Relaxed structures: Fd-3m C(100) on Pm-3m SrTiO3(100)

5 cells of C(100) on 2 of SrTiO3(100), with [031] along [011]; the film is strained by −1.9% and −1.9% in the plane and +0.5% along its normal. The learned potential PET-MAD placed the film on the substrate, for up to three pairs of terminations. DFT then relaxed up to 6 Å on each side of the interface, with the rest of the substrate held and the rest of the film rigid, and the same atoms of each slab alone.

The interface (C80H10O30Sr10Ti10), relaxed in r2SCAN+rVV10:
140
Lattice="3.902 3.902 0 -3.902 3.902 0 0 0 48" pbc="T T F"
O 1.948 1.948 7.118
O 1.948 5.85 7.118
Sr -3.898 3.904 7.326
Sr 0.004 3.904 7.326
Ti -1.95 1.952 9.018
Ti 1.952 1.952 9.018
O -0.001 1.949 9.064
O -1.952 3.9 9.063
O 1.95 3.9 9.063
O -0.001 5.851 9.064
O 1.95 1.949 11.029
O 1.95 5.851 11.029
Sr -3.9 3.903 11.072
Sr 0.002 3.903 11.072
Ti -1.951 1.951 12.965
O 0 1.951 12.965
Ti 1.951 1.951 12.965
O -1.951 3.902 12.965
O 1.951 3.902 12.965
O 0 5.853 12.965
Sr 0 0 14.916
O -1.951 1.951 14.916
O 1.951 1.951 14.916
Sr 0 3.902 14.916
Ti -1.951 1.951 16.867
O 0 1.951 16.867
Ti 1.951 1.951 16.867
O -1.951 3.902 16.867
O 1.951 3.902 16.867
O 0 5.853 16.867
Sr 0 0 18.817
O -1.951 1.951 18.817
O 1.951 1.951 18.817
Sr 0 3.902 18.817
Ti -1.934 1.977 20.722
O -0.006 1.956 20.666
O -1.945 3.894 20.674
Ti 1.921 1.936 20.84
O 1.955 3.92 20.864
O 0.019 5.866 20.873
Sr -0.015 3.917 22.602
Sr -0.01 0.012 22.685
O 1.757 1.758 22.705
O -1.688 2.16 22.762
O 0.012 5.857 24.221
O 1.751 3.845 24.336
Ti 1.861 5.671 24.559
Ti -1.704 5.913 24.864
O -1.851 3.81 25.162
O -0.133 1.518 25.268
C -1.712 4.466 26.406
C -0.294 0.839 26.515
C 3.067 3.148 26.527
C 1.237 5.485 26.649
C 0.783 4.13 26.777
C -0.582 4.028 27.313
C -2.907 4.694 27.318
C -1.345 1.543 27.394
C 1.807 3.254 27.373
C 0.196 6.326 27.386
C 1.367 2.029 28.207
C -0.941 2.793 28.197
C -3.245 3.557 28.283
C -0.238 5.19 28.317
C 2.196 4.367 28.386
C 0.215 2.416 29.124
C -2.101 3.187 29.156
C 3.365 3.956 29.205
C 0.985 4.769 29.202
C -1.382 5.542 29.175
C -0.164 1.246 30.062
C 0.599 3.582 30.06
C -1.737 4.361 30.063
C 1.393 5.931 30.074
C -0.956 6.701 30.08
C -1.343 1.633 30.961
C 1.778 3.194 30.961
C -0.563 3.974 30.961
C -2.904 4.755 30.961
C 0.217 6.315 30.961
C 1.388 2.023 31.855
C -0.953 2.804 31.855
C -3.294 3.584 31.855
C 2.168 4.364 31.855
C -0.173 5.145 31.855
C 0.217 2.413 32.749
C -2.124 3.194 32.749
C 3.339 3.974 32.749
C 0.998 4.755 32.749
C -1.343 5.535 32.749
C -0.173 1.243 33.642
C 0.608 3.584 33.642
C -1.734 4.364 33.642
C 1.388 5.925 33.642
C -0.953 6.705 33.642
C -1.343 1.633 34.536
C 1.778 3.194 34.536
C -0.563 3.974 34.536
C -2.904 4.755 34.536
C 0.217 6.315 34.536
C 1.388 2.023 35.43
C -0.953 2.804 35.43
C -3.294 3.584 35.43
C 2.168 4.364 35.43
C -0.173 5.145 35.43
C 0.217 2.413 36.32
C -2.124 3.193 36.32
C 3.339 3.974 36.32
C 0.998 4.754 36.32
C -1.344 5.534 36.32
C -0.172 1.242 37.212
C 0.608 3.583 37.212
C -1.733 4.364 37.212
C 1.388 5.924 37.212
C -0.953 6.705 37.212
C -1.343 1.63 38.099
C 1.778 3.191 38.099
C -0.563 3.971 38.099
C -2.904 4.752 38.099
C 0.217 6.312 38.099
C 1.388 2.019 39.001
C -0.953 2.799 39.001
C -3.295 3.579 39.001
C 2.168 4.36 39.001
C -0.173 5.14 39.001
C 0.265 2.551 39.84
C -2.076 3.332 39.84
C 3.386 4.112 39.84
C 1.045 4.892 39.84
C -1.296 5.673 39.84
H -0.199 1.168 40.08
H 0.582 3.509 40.08
H -1.76 4.29 40.08
H 1.362 5.851 40.08
H -0.979 6.631 40.08
H 0.153 2.2 40.868
H -2.188 2.98 40.868
H 3.275 3.761 40.868
H 0.933 4.541 40.868
H -1.408 5.322 40.868
